Relaxed surfaces of TiSe7 (P21/m)

Miller indices refer to the conventional cell with roughly a = 7.8 Å, b = 3.6 Å, c = 19.8 Å, beta = 130.8°. A slab's termination, or an adsorbate's site, needn't be the most stable one. Unless it was free, the lattice is the bulk crystal's, which may come from another functional.

A (100) slab (28 Se and 4 Ti atoms), relaxed in r2SCAN+D4:
32
Lattice="3.5561 0 0 0 19.7564 0 0 0 24.412" pbc="T T F"
Se 2.667 5.955 7.12
Se 2.667 3.626 7.435
Se 0.889 15.131 8.095
Se 2.667 12.767 8.505
Ti 0.889 4.988 8.759
Se 2.667 8.832 8.839
Se 2.667 17.347 8.805
Se 0.889 11.207 9.276
Se 2.667 1.321 9.707
Se 0.889 7.413 9.861
Se 0.889 18.738 9.879
Ti 2.667 14.98 10.031
Se 0.889 2.9 10.443
Se 2.667 5.261 10.691
Se 0.889 13.735 11.467
Se 0.889 16.077 11.58
Se 2.667 8.799 12.832
Se 2.667 11.142 12.945
Se 0.889 19.616 13.721
Se 2.667 2.219 13.969
Ti 0.889 9.897 14.381
Se 2.667 6.139 14.533
Se 2.667 17.464 14.551
Se 0.889 3.799 14.705
Se 2.667 13.669 15.136
Se 0.889 7.529 15.607
Se 0.889 16.045 15.573
Ti 2.667 0.132 15.653
Se 0.889 12.109 15.907
Se 2.667 9.745 16.317
Se 0.889 1.493 16.977
Se 0.889 18.922 17.292

A (101) slab (42 Se and 6 Ti atoms), relaxed in r2SCAN+D4:
48
Lattice="3.5561 0 0 0 25.5077 0 0 0 28.508" pbc="T T F"
Se 0.889 14.224 7.266
Se 2.667 16.541 7.252
Se 0.889 18.176 7.753
Se 2.667 12.112 8.371
Se 2.667 5.256 8.607
Ti 2.667 14.684 9.162
Se 2.667 3.036 9.372
Se 0.889 10.832 9.546
Se 2.667 8.409 9.694
Se 0.889 16.24 10.236
Ti 0.889 4.632 10.404
Se 0.889 13.983 10.924
Se 0.889 7.234 10.985
Se 0.889 20.487 11.956
Se 2.667 1.223 12.066
Se 2.667 22.845 12.08
Se 2.667 5.269 12.248
Se 0.889 2.923 12.468
Se 0.889 24.463 12.76
Se 2.667 11.728 12.936
Se 2.667 18.339 12.974
Se 2.667 9.434 13.423
Ti 2.667 20.859 13.868
Se 0.889 17.06 14.162
Se 2.667 14.688 14.346
Ti 0.889 10.889 14.64
Se 0.889 22.314 15.085
Se 0.889 13.409 15.534
Se 0.889 20.02 15.572
Se 2.667 7.285 15.748
Se 2.667 3.318 16.04
Se 0.889 0.971 16.26
Se 0.889 5.017 16.442
Se 0.889 8.903 16.428
Se 2.667 11.261 16.552
Se 2.667 24.514 17.523
Se 2.667 17.765 17.584
Ti 2.667 1.609 18.104
Se 2.667 15.508 18.272
Se 0.889 23.339 18.814
Se 2.667 20.916 18.962
Se 0.889 3.205 19.136
Ti 0.889 17.064 19.346
Se 0.889 0.985 19.901
Se 0.889 19.637 20.137
Se 2.667 13.572 20.755
Se 2.667 17.524 21.242
Se 0.889 15.207 21.256

A (10-1) slab (28 Se and 4 Ti atoms), relaxed in r2SCAN+D4:
32
Lattice="3.5561 0 0 0 15.6857 0 0 0 28.4973" pbc="T T F"
Se 2.667 12.237 7.2
Se 0.889 10.538 7.341
Se 0.889 14.526 7.693
Se 2.667 0.638 9.237
Ti 2.667 13.669 9.448
Se 2.667 6.674 10.191
Se 0.889 11.946 10.214
Se 0.889 1.507 10.756
Se 2.667 8.949 10.766
Se 0.889 14.029 11.311
Se 2.667 3.709 11.409
Ti 0.889 7.445 11.931
Se 0.889 4.89 12.699
Se 2.667 10.97 13.553
Se 2.667 6.943 13.813
Se 0.889 9.264 13.892
Se 2.667 14.669 14.606
Se 0.889 1.304 14.684
Se 0.889 12.963 14.945
Se 2.667 3.357 15.798
Ti 2.667 0.802 16.567
Se 0.889 4.538 17.088
Se 2.667 9.904 17.186
Se 2.667 6.741 17.741
Se 0.889 14.984 17.732
Se 0.889 1.574 18.306
Se 2.667 11.987 18.284
Ti 0.889 10.265 19.049
Se 0.889 7.61 19.261
Se 2.667 9.407 20.804
Se 2.667 13.395 21.156
Se 0.889 11.696 21.297

A (20-3) slab (56 Se and 8 Ti atoms), relaxed in r2SCAN+D4:
64
Lattice="3.5561 0 0 0 29.4908 0 0 0 32.0034" pbc="T T F"
Se 0.889 9.268 7.036
Se 2.667 10.951 7.31
Se 0.889 13.051 8.343
Se 2.667 4.648 9.082
Se 2.667 1.525 9.791
Ti 2.667 11.793 9.838
Se 2.667 6.819 10.01
Se 0.889 9.932 10.161
Se 2.667 14.425 10.275
Ti 0.889 5.141 10.901
Se 0.889 24.349 10.989
Se 2.667 26.052 11.147
Se 0.889 2.502 11.191
Se 0.889 11.691 11.729
Se 0.889 14.918 11.955
Se 0.889 28.199 12.009
Se 2.667 4.25 12.658
Se 2.667 20.139 12.684
Se 2.667 16.929 13.113
Se 0.889 6.533 13.185
Se 2.667 8.263 13.227
Ti 2.667 27.078 13.605
Se 2.667 0.246 13.822
Se 2.667 22.182 13.841
Se 0.889 25.25 14.068
Ti 0.889 20.426 14.567
Se 0.889 17.759 14.653
Se 0.889 9.882 15.014
Se 2.667 11.624 15.082
Se 0.889 0.905 15.441
Se 0.889 27.117 15.503
Se 0.889 13.857 15.744
Se 2.667 19.461 16.259
Se 2.667 6.201 16.501
Se 2.667 2.922 16.562
Se 0.889 21.694 16.922
Se 2.667 23.436 16.989
Ti 2.667 12.892 17.436
Se 2.667 15.559 17.351
Se 2.667 8.068 17.935
Se 0.889 3.581 18.182
Se 0.889 11.136 18.163
Ti 0.889 6.24 18.398
Se 0.889 25.055 18.776
Se 2.667 26.785 18.818
Se 0.889 16.389 18.89
Se 0.889 13.179 19.319
Se 0.889 29.068 19.345
Se 2.667 5.119 19.995
Se 2.667 18.4 20.048
Se 2.667 21.626 20.275
Se 2.667 1.325 20.812
Se 0.889 7.266 20.856
Se 2.667 8.969 21.014
Ti 2.667 28.177 21.102
Se 0.889 18.893 21.728
Se 2.667 23.386 21.842
Se 0.889 26.499 21.993
Se 0.889 2.302 22.212
Ti 0.889 21.525 22.166
Se 0.889 28.669 22.921
Se 2.667 20.267 23.66
Se 0.889 22.367 24.693
Se 2.667 24.05 24.967

A (10-2) slab (28 Se and 4 Ti atoms), relaxed in r2SCAN+D4:
32
Lattice="3.5561 0 0 0 14.7589 0 0 0 27.9658" pbc="T T F"
Se 0.889 9.226 7.304
Se 2.667 1.233 7.862
Se 2.667 10.833 7.894
Se 2.667 4.446 8.01
Se 0.889 12.677 9.292
Se 0.889 1.803 9.472
Se 2.667 6.282 9.493
Ti 0.889 4.426 9.896
Se 0.889 9.283 10.493
Ti 2.667 11.172 10.535
Se 2.667 3.098 11.351
Se 2.667 13.685 11.446
Se 0.889 10.708 12.372
Se 0.889 5.161 12.462
Se 2.667 6.831 12.936
Se 0.889 13.91 13.177
Se 2.667 0.848 14.788
Se 0.889 7.928 15.03
Se 2.667 9.598 15.503
Se 2.667 4.051 15.594
Se 0.889 1.074 16.52
Se 0.889 11.661 16.615
Ti 0.889 3.587 17.431
Se 2.667 5.475 17.472
Ti 2.667 10.333 18.07
Se 0.889 8.477 18.473
Se 2.667 12.956 18.494
Se 2.667 2.082 18.673
Se 0.889 10.313 19.956
Se 0.889 3.926 20.072
Se 0.889 13.526 20.104
Se 2.667 5.533 20.662

A (001) slab (14 Se and 2 Ti atoms), relaxed in r2SCAN+D4:
16
Lattice="3.5561 0 0 0 7.6176 0 0 0 27.6083" pbc="T T F"
Se 0.889 4.602 7.191
Se 2.667 2.995 7.782
Se 0.889 1.153 9.184
Se 0.889 4.558 10.347
Ti 2.667 2.673 10.425
Se 2.667 0.17 11.341
Se 0.889 3.169 12.256
Se 0.889 7.53 13.065
Se 2.667 5.749 14.543
Se 2.667 2.491 15.352
Se 0.889 5.491 16.268
Ti 0.889 2.987 17.184
Se 2.667 1.102 17.261
Se 2.667 4.508 18.424
Se 0.889 2.666 19.826
Se 2.667 1.059 20.417

A (20-5) slab (56 Se and 8 Ti atoms), relaxed in r2SCAN+D4 with the first 38 atoms held:
64
Lattice="3.5561 0 0 0 31.4477 0 0 0 33.7195" pbc="T T F"
Se 2.667 26.364 12.614
Se 0.889 5.409 12.659
Se 2.667 12.412 13.1
Se 0.889 22.19 13.533
Se 0.889 8.238 14.018
Se 2.667 29.193 13.974
Se 0.889 18.588 14.152
Se 0.889 1.968 14.437
Se 0.889 26.175 14.358
Ti 2.667 20.463 14.453
Se 0.889 14.015 14.839
Se 2.667 3.466 15.337
Se 2.667 15.513 15.739
Ti 0.889 28.466 15.723
Se 2.667 22.754 15.818
Se 2.667 30.341 16.024
Se 2.667 9.244 16.158
Se 0.889 19.736 16.202
Se 2.667 26.74 16.643
Se 0.889 5.069 17.076
Se 2.667 12.073 17.517
Se 0.889 22.565 17.562
Se 0.889 1.468 17.696
Se 0.889 9.054 17.901
Ti 2.667 3.343 17.997
Se 0.889 16.295 17.981
Se 0.889 28.343 18.383
Se 2.667 17.793 18.88
Ti 0.889 11.346 19.266
Se 2.667 29.841 19.283
Se 2.667 5.634 19.362
Se 2.667 13.221 19.568
Se 0.889 2.616 19.746
Se 2.667 23.571 19.701
Se 2.667 9.619 20.187
Se 0.889 19.396 20.62
Se 0.889 5.445 21.106
Se 2.667 26.4 21.061
Se 0.889 4.976 7.321
Se 2.667 6.39 8.269
Se 2.667 11.691 9.218
Se 0.889 7.912 10.019
Se 2.667 14.751 10.37
Se 0.889 4.313 10.566
Ti 2.667 6.167 10.927
Se 0.889 11.754 10.921
Se 0.889 19.169 10.888
Se 2.667 20.61 11.794
Ti 0.889 14.118 12.152
Se 2.667 8.45 12.288
Se 2.667 15.998 12.371
Se 0.889 15.811 21.348
Se 0.889 23.359 21.432
Ti 2.667 17.691 21.568
Se 0.889 11.199 21.926
Se 2.667 12.64 22.831
Se 2.667 20.055 22.799
Ti 0.889 25.641 22.792
Se 2.667 27.496 23.154
Se 0.889 17.058 23.349
Se 2.667 23.897 23.7
Se 0.889 20.118 24.502
Se 0.889 25.419 25.451
Se 2.667 26.833 26.399
